Relaxed point defects in FePd7 (Fm-3m)

Each is one defect in a periodic cell, named by the atoms that it adds and removes. Nearby atoms may have rearranged, and its site needn't be the most stable one. Unless it was free, the lattice is the bulk crystal's, which may come from another functional.

One Fe vacancy (Fe5Pd42, net moment 31.9 μB), relaxed in r2SCAN:
47
Lattice="7.7728 3.8864 -3.8864 3.8864 -7.7728 -3.8864 -7.7728 3.8864 -3.8864" pbc="T T T"
Pd 1.929 0.001 -9.7
Pd 5.845 -0.001 -9.7
Pd -1.929 -1.927 -7.772
Pd 1.938 -1.948 -7.77
Pd 5.835 -1.947 -7.771
Fe 0 -0.019 -7.792
Pd 3.884 -0.002 -7.792
Pd 1.937 1.947 -7.771
Pd -0.002 3.905 -7.77
Pd 1.958 5.813 -7.772
Pd 1.938 -3.885 -5.834
Pd 5.835 -3.884 -5.834
Pd -3.886 -1.927 -5.813
Pd 0.002 -1.938 -5.823
Pd 3.886 -1.944 -5.83
Pd 7.771 -1.936 -5.824
Pd -1.937 0.002 -5.826
Pd 1.943 0 -5.83
Pd 5.823 -0.002 -5.834
Pd -3.885 1.936 -5.835
Pd 0 1.944 -5.829
Pd 3.885 1.938 -5.837
Pd -1.948 3.884 -5.825
Pd 1.949 3.885 -5.825
Pd -0.001 5.812 -5.812
Pd 1.928 -5.813 -3.887
Fe 0 -3.887 -3.887
Pd 3.889 -3.905 -3.889
Pd -1.943 -1.943 -3.886
Pd 1.95 -1.947 -3.888
Pd 5.83 -1.943 -3.886
Fe -3.886 0 -3.886
Pd 0.002 0.002 -3.867
Fe 3.886 0.019 -3.867
Pd -1.949 1.947 -3.888
Pd 1.948 1.948 -3.889
Pd 5.816 1.927 -3.887
Pd -3.909 3.886 -3.886
Fe 0 3.886 -3.886
Pd 3.909 3.887 -3.887
Pd 0 -1.959 -1.959
Pd -1.958 0.001 -1.96
Pd 1.957 -0.001 -1.959
Pd 0.001 1.961 -1.961
Pd 1.943 -3.886 -1.943
Pd -3.886 1.943 -1.943
Pd 3.886 1.943 -1.943

One Pd vacancy (Fe6Pd41, net moment 34.5 μB), relaxed in r2SCAN:
47
Lattice="7.7728 3.8864 -3.8864 3.8864 -7.7728 -3.8864 -7.7728 3.8864 -3.8864" pbc="T T T"
Pd 0 -1.933 -9.706
Pd 2.014 0.031 -9.73
Pd 5.756 0.034 -9.734
Fe -3.886 -3.881 -7.767
Pd -0.02 -3.873 -7.763
Pd 7.792 -3.877 -7.759
Pd 1.939 -1.929 -7.775
Pd 5.831 -1.932 -7.772
Fe 0 0 -7.773
Pd 3.886 0.026 -7.799
Pd -1.939 1.929 -7.771
Pd 2.014 1.958 -7.804
Pd 5.756 1.961 -7.807
Pd 0.02 3.873 -7.782
Pd -2.014 -1.958 -7.742
Pd 0 -5.803 -5.803
Pd 1.942 -3.886 -5.819
Pd 5.834 -3.888 -5.816
Pd -0.029 -1.945 -5.828
Pd 3.886 -1.943 -5.83
Pd 7.801 -1.941 -5.831
Pd -5.756 -0.034 -5.812
Pd -2.014 -0.031 -5.815
Pd 1.939 0.002 -5.844
Pd 5.831 -0.001 -5.84
Pd 0 1.933 -5.84
Pd 3.893 1.929 -5.809
Pd -3.893 1.964 -5.843
Pd -1.943 3.886 -5.83
Pd 1.964 3.879 -5.83
Pd 0.007 5.809 -5.816
Pd 2.017 -5.847 -3.853
Fe 0 -3.886 -3.886
Pd 3.886 -3.912 -3.86
Pd 1.942 -1.954 -3.887
Fe -3.886 -0.006 -3.892
Pd -0.02 -0.01 -3.9
Fe 3.886 0 -3.886
Pd -5.83 1.943 -3.886
Pd -1.964 1.942 -3.893
Pd 1.943 1.943 -3.886
Pd 5.85 1.944 -3.879
Fe 0 3.886 -3.887
Pd 0 -1.969 -1.969
Pd -0.007 1.957 -1.964
Pd -1.943 0 -1.943
Pd 1.922 0.007 -1.942
